Relaxed surfaces of CdSnAs2 (I-42d)

Miller indices refer to the conventional cell with roughly a = 6.1 Å, c = 12.0 Å. A slab's termination, or an adsorbate's site, needn't be the most stable one. Unless it was free, the lattice is the bulk crystal's, which may come from another functional.

A (110) slab (12 As, 6 Cd and 6 Sn atoms), relaxed in r2SCAN:
24
Lattice="7.4192 0 0 -2.3341 7.0425 0 0 0 25.2771" pbc="T T F"
As 2.577 6.23 6.781
As -0.066 2.644 7.12
Sn 7.072 0.107 7.698
Cd 2.299 3.793 7.71
Cd 1.57 6.956 9.162
Sn -1.111 3.494 9.37
As -0.982 6.127 9.365
As 3.843 2.574 9.467
As 0.125 2.613 11.535
As 2.644 6.078 11.485
Sn 2.619 3.448 11.625
Cd -2.271 7 11.572
Cd -1.104 3.479 13.705
As -1.042 6.134 13.742
Sn 1.452 6.969 13.652
As 3.811 2.556 13.792
As 2.676 6.095 15.81
As 0.185 2.606 15.913
Sn -2.278 7.015 15.907
Cd 2.737 3.435 16.115
Cd 3.466 0.272 17.567
Sn 5.905 3.629 17.579
As -1.233 6.165 18.157
As 3.744 2.709 18.497

A (100) slab (16 As, 8 Cd and 8 Sn atoms), relaxed in r2SCAN:
32
Lattice="6.1423 0 0 0 12.0301 0 0 0 26.6645" pbc="T T F"
As 5.058 11.447 7.165
As 0.719 1.118 7.289
Sn 2.975 0.197 8.767
Sn 5.648 3.09 8.771
Cd 5.748 9.606 8.896
Cd 3.665 5.196 9.139
As 4.681 7.488 10.149
As 1.414 4.329 10.2
As 1.694 10.438 10.236
As 4.429 1.538 10.488
Sn 0.103 6.005 11.736
Cd 0.005 11.95 11.664
Sn 3.15 8.932 11.791
Cd 2.924 3.055 11.984
As 4.648 4.547 13.334
As 1.645 7.427 13.281
As 4.566 10.562 13.33
As 1.426 1.412 13.384
Cd 0.148 9.07 14.681
Sn 6.063 2.917 14.873
Sn 2.968 12.02 14.929
Cd 3.066 5.935 15
As 4.784 7.553 16.177
As 1.377 4.423 16.428
As 4.533 1.473 16.515
As 1.657 10.345 16.464
Cd 5.548 11.211 17.526
Cd 3.466 3.591 17.768
Sn 0.097 6.212 17.898
Sn 3.566 9.105 17.893
As 2.353 7.133 19.375
As 4.155 5.431 19.5

A (001) slab (24 As, 12 Cd and 12 Sn atoms), relaxed in r2SCAN:
48
Lattice="6.1423 0 0 0 12.2845 0 0 0 32.4251" pbc="T T F"
As 4.036 2.292 7.097
As 2.138 3.908 7.115
Sn 0.007 3.095 8.612
Cd 3.421 0.522 8.907
Cd 2.676 5.692 8.932
Sn 5.372 8.476 8.896
As 4.747 10.782 10.016
As 1.475 7.718 10.147
As 4.775 4.694 10.233
As 1.399 1.535 10.25
Cd 3.124 3.085 11.618
Cd 3.127 9.284 11.579
Sn 0.028 12.206 11.737
Sn 0.098 6.17 11.79
As 4.619 1.481 13.176
As 1.623 4.612 13.231
As 4.627 7.701 13.184
As 1.599 10.717 13.216
Cd 0.029 3.042 14.667
Sn 3.139 6.151 14.711
Cd 0.033 9.199 14.73
Sn 3.102 12.279 14.719
As 1.582 1.536 16.213
As 4.643 4.592 16.199
As 1.62 7.678 16.213
As 4.643 10.764 16.226
Sn 3.102 3.076 17.706
Cd 0.033 6.157 17.696
Sn 3.139 9.204 17.714
Cd 0.029 0.029 17.758
As 4.619 1.59 19.249
As 1.599 4.639 19.209
As 4.627 7.655 19.242
As 1.623 10.744 19.194
Sn 0.098 9.186 20.635
Sn 0.028 3.15 20.688
Cd 3.127 6.071 20.846
Cd 3.124 12.271 20.807
As 1.399 1.536 22.175
As 4.775 10.662 22.193
As 1.475 7.637 22.278
As 4.747 4.573 22.409
Cd 3.421 2.549 23.518
Sn 5.372 6.88 23.529
Cd 2.676 9.664 23.493
Sn 0.007 12.261 23.813
As 4.036 0.779 25.328
As 2.138 11.448 25.31

A (103) slab (32 As, 16 Cd and 16 Sn atoms), relaxed in r2SCAN:
64
Lattice="6.1423 0 0 0 22.0061 0 0 0 27.8112" pbc="T T F"
As 2.338 6.385 7.635
As 4.409 0.17 7.807
As 1.513 10.899 8
Sn 5.442 19.71 8.214
As 4.066 4.855 8.513
Sn 2.909 8.751 8.491
As 1.263 15.33 8.478
Cd 6.132 1.624 8.922
Cd 2.696 13.151 8.869
Cd 0.067 6.306 9.214
As 1.641 19.723 9.391
Cd 2.737 17.195 9.5
As 4.922 8.546 10.048
Sn 3.078 21.853 10.06
Sn 0.108 10.777 10.226
As 4.711 12.862 10.559
As 1.722 2.021 10.725
Sn 0.122 14.977 10.781
Sn 3.173 4.283 10.925
As 4.691 17.064 11.268
As 1.461 6.155 11.522
Cd 0.099 19.216 11.562
Cd 3.121 8.184 12.035
As 4.659 21.327 12.093
As 1.615 10.355 12.346
Cd 6.125 1.45 12.7
Cd 3.211 12.455 12.721
As 1.602 14.567 12.947
As 4.618 3.609 13.041
Sn 3.162 16.629 13.379
Sn 0.043 5.639 13.641
As 1.623 18.766 13.687
As 4.694 7.75 14.125
Sn 3.114 20.878 14.17
Sn 0.09 9.888 14.432
As 1.547 0.902 14.77
As 4.673 11.95 14.864
Cd 3.054 3.06 15.112
Cd 0.14 14.061 15.091
As 4.686 16.162 15.465
As 1.588 5.19 15.718
Cd 0.05 18.332 15.777
Cd 3.171 7.3 16.249
As 4.532 20.362 16.29
As 1.62 9.453 16.543
Sn 0.102 0.227 16.886
Sn 3.193 11.54 17.03
As 4.793 2.49 17.086
As 1.64 13.655 17.253
Sn 3.179 15.74 17.585
Sn 0.007 4.664 17.751
As 1.851 17.971 17.764
Cd 5.808 9.322 18.311
As 4.713 6.794 18.42
Cd 3.139 20.211 18.597
Cd 3.061 2.886 18.889
Cd 5.767 13.366 18.942
As 4.334 11.187 19.333
Sn 5.98 17.766 19.32
As 0.995 21.662 19.298
Sn 2.371 6.807 19.598
As 4.584 15.618 19.812
As 1.338 4.341 20.005
As 5.409 20.132 20.177

A (101) slab (24 As, 12 Cd and 12 Sn atoms), relaxed in r2SCAN with the first 22 atoms held:
48
Lattice="7.4192 0 0 -2.3341 11.1826 0 0 0 30.7914" pbc="T T F"
As -0.041 1.705 11.952
As 2.502 7.297 11.952
Cd 4.877 1.156 12.66
Cd 0 6.747 12.66
As 3.669 3.423 13.344
As -1.208 9.014 13.344
Cd 1.167 2.843 14.028
Cd 3.71 8.434 14.028
As -0.064 5.09 14.736
As 2.479 10.681 14.736
Sn 4.877 4.53 15.396
Sn 0 10.121 15.396
As 1.104 1.155 16.08
As 3.646 6.746 16.08
Sn 6.044 0.625 16.763
Sn 1.167 6.217 16.763
As 4.836 2.862 17.423
As -0.041 8.453 17.423
Cd 2.334 2.312 18.131
Cd 4.877 7.904 18.131
As 1.126 4.579 18.815
As 3.669 10.17 18.815
As 6.237 2.677 7.623
As 1.912 6.614 7.987
Cd 7.004 0.342 8.13
Cd -0.509 7.226 8.833
Cd 4 2.09 8.879
As 2.289 4.342 9.121
As 5.189 9.296 9.24
Sn 2.585 8.622 9.727
Sn -0.098 3.397 9.917
As 1.358 11.118 10.432
As 6.083 5.562 10.677
Sn 3.605 5.07 11.322
Sn -1.105 10.649 11.293
Cd 1.221 9.491 19.486
Cd 6.02 4.082 19.576
As 2.418 0.574 20.169
As 4.721 6.312 20.321
Sn 7.337 0.212 20.843
Sn 2.225 5.636 20.903
As 0.808 7.782 21.474
Sn 3.506 2.338 21.747
As 6.637 2.638 21.767
As 1.36 3.664 22.589
Cd 2.748 8.965 22.576
Sn 5.834 7.233 22.662
As 5.055 9.854 22.997

A (211) slab (16 As, 8 Cd and 8 Sn atoms), relaxed in r2SCAN with the first 12 atoms held:
32
Lattice="7.4192 0 0 -0.2085 11.4217 0 0 0 24.7331" pbc="T T F"
Cd 6.044 5.688 10.537
As 3.542 6.509 10.896
Cd 4.877 1.605 11.207
As 2.375 2.441 11.53
Sn 3.501 8.944 11.876
As 1.022 9.751 12.187
Sn 2.334 4.862 12.546
As 7.274 5.654 12.893
Cd 1.167 0.779 13.215
As 6.084 1.601 13.574
Cd 7.211 8.119 13.885
As 4.709 8.955 14.208
As 2.373 4.018 7.402
Sn 5.001 4.314 7.351
As 0.897 0.073 8.021
As 6.945 7.33 8.593
Cd 3.038 10.875 8.656
Cd 1.811 6.167 8.834
Sn 1.155 2.508 9.164
As 6.052 3.195 9.498
Sn -0.099 9.596 9.762
As 4.887 10.529 10.328
Sn 6.046 3.953 14.664
As 3.518 4.958 14.937
Sn 4.791 11.403 15.22
As 2.581 0.847 15.541
Cd 2.893 7.555 15.489
Cd 1.852 3.316 16.131
As 0.595 8.111 16.546
Sn 0.74 10.629 16.578
As 6.861 3.168 17.134
As 6.373 0.744 17.425

A (102) slab (20 As, 10 Cd and 10 Sn atoms), relaxed in r2SCAN:
40
Lattice="6.1423 0 0 0 17.194 0 0 0 23.0137" pbc="T T F"
As 4.541 2.252 6.819
As 4.39 15.016 6.908
As 4.689 6.413 7.011
As 4.523 10.582 7.12
Cd 5.77 12.918 7.6
Cd 5.72 17.184 7.553
Sn 5.83 4.187 7.755
Sn 5.9 8.525 7.858
Cd 3.33 2.061 9.227
Sn 3.229 15.015 9.207
As 1.67 17.149 9.224
Cd 3.227 6.32 9.311
As 1.658 12.878 9.291
As 1.655 4.187 9.442
Sn 3.145 10.735 9.361
As 1.717 8.514 9.495
Cd 0.055 12.866 11.398
As 4.683 15.044 11.449
Sn 0.17 17.13 11.384
As 4.752 2.059 11.507
As 4.677 10.656 11.507
Sn 0.17 4.183 11.63
As 4.683 6.268 11.565
Cd 0.055 8.447 11.616
As 1.717 12.798 13.519
As 1.655 17.125 13.572
As 1.658 8.434 13.722
Sn 3.145 10.578 13.652
Cd 3.227 14.992 13.702
Cd 3.33 2.057 13.786
As 1.67 4.164 13.789
Sn 3.229 6.297 13.806
Sn 5.9 12.788 15.156
Sn 5.83 17.126 15.259
Cd 5.77 8.394 15.413
Cd 5.72 4.128 15.461
As 4.523 10.73 15.894
As 4.689 14.899 16.003
As 4.39 6.297 16.106
As 4.541 1.867 16.195

A (312) slab (24 As, 12 Cd and 12 Sn atoms), relaxed in r2SCAN with the first 16 atoms held:
48
Lattice="7.4192 0 0 -2.751 16.5481 0 0 0 24.1089" pbc="T T F"
Sn 1.167 1.857 10.887
Cd 2.334 5.994 10.887
Cd 3.501 10.131 10.887
Sn 4.668 14.268 10.887
As 6.107 2.603 11.324
As -0.168 6.767 11.341
As 0.999 10.884 11.374
As 2.189 14.994 11.357
Cd 4.877 0.717 12.735
Cd 6.044 4.854 12.735
Sn -0.208 8.991 12.735
Sn 0.959 13.128 12.735
As 2.375 1.49 13.189
As 3.542 5.607 13.222
As 4.732 9.717 13.206
As -1.52 13.874 13.172
As 4.698 0.943 7.246
As 0.83 13.267 7.279
As 5.774 5.024 7.449
As -0.281 9.026 7.448
Sn 2.311 9 7.554
Sn 2.818 11.887 7.826
Cd 6.926 0.155 8.022
Cd 0.707 4.289 7.955
Cd 1.26 15.387 8.831
Sn 4.98 2.921 8.926
Cd -0.117 11.294 8.937
Sn 6.117 7.183 9.003
As 3.604 7.855 9.507
As 4.794 12.053 9.49
As 2.528 3.686 9.578
As -1.34 16.094 9.563
Sn 2.293 3.688 14.636
Cd -1.387 16.076 14.645
Sn 3.607 7.862 14.652
Cd 4.713 11.901 14.796
As 6.324 0.408 14.97
As 1.125 8.688 14.979
As -0.236 4.408 15.108
As 2.064 12.846 15.143
Sn 1.729 15.406 15.789
Cd -0.57 6.88 15.946
Cd 0.271 11.041 16.027
Sn 6.139 2.435 16.71
As 3.38 2.58 16.859
As 2.64 0.247 16.968
As 4.825 8.231 16.972
As 5.36 10.657 17.079

A (101) slab (24 As, 12 Cd and 12 Sn atoms), relaxed in r2SCAN with the first 24 atoms held:
48
Lattice="7.4192 0 0 -2.3341 11.1826 0 0 0 31.4752" pbc="T T F"
Cd 4.877 1.156 11.977
Cd 0 6.747 11.977
As 3.669 3.423 12.66
As -1.208 9.014 12.66
Cd 1.167 2.843 13.344
Cd 3.71 8.434 13.344
As -0.064 5.09 14.053
As 2.479 10.681 14.053
Sn 4.877 4.53 14.712
Sn 0 10.121 14.712
As 1.104 1.155 15.396
As 3.646 6.746 15.396
Sn 6.044 0.625 16.08
Sn 1.167 6.217 16.08
As 4.836 2.862 16.739
As -0.041 8.453 16.739
Cd 2.334 2.312 17.447
Cd 4.877 7.904 17.447
As 1.126 4.579 18.131
As 3.669 10.17 18.131
Cd 6.044 3.999 18.815
Cd 1.167 9.591 18.815
As 2.271 0.654 19.523
As 4.813 6.246 19.523
As 1.769 7.014 7.532
Cd -0.655 7.653 8.312
As 2.308 4.748 8.351
As 5.112 9.663 8.453
Sn 2.716 8.839 9.316
As 3.816 0.002 9.708
Sn 0.275 3.716 9.718
As 6.044 5.646 9.921
Sn -0.938 10.585 10.513
Sn 3.609 5.139 10.692
As 0.04 1.636 11.219
As 2.489 7.332 11.42
Sn 7.25 0.11 20.18
Sn 2.365 5.569 20.19
As 5.834 2.237 20.825
As 0.985 7.771 20.781
Sn -1.495 7.396 21.654
Sn 3.487 1.29 21.81
As 2.209 3.726 22.123
Cd 2.634 9.165 22.114
As 5.074 9.817 22.399
Cd -0.435 3.894 22.496
Cd 3.982 4.988 23.39
As -1.205 6.012 23.875
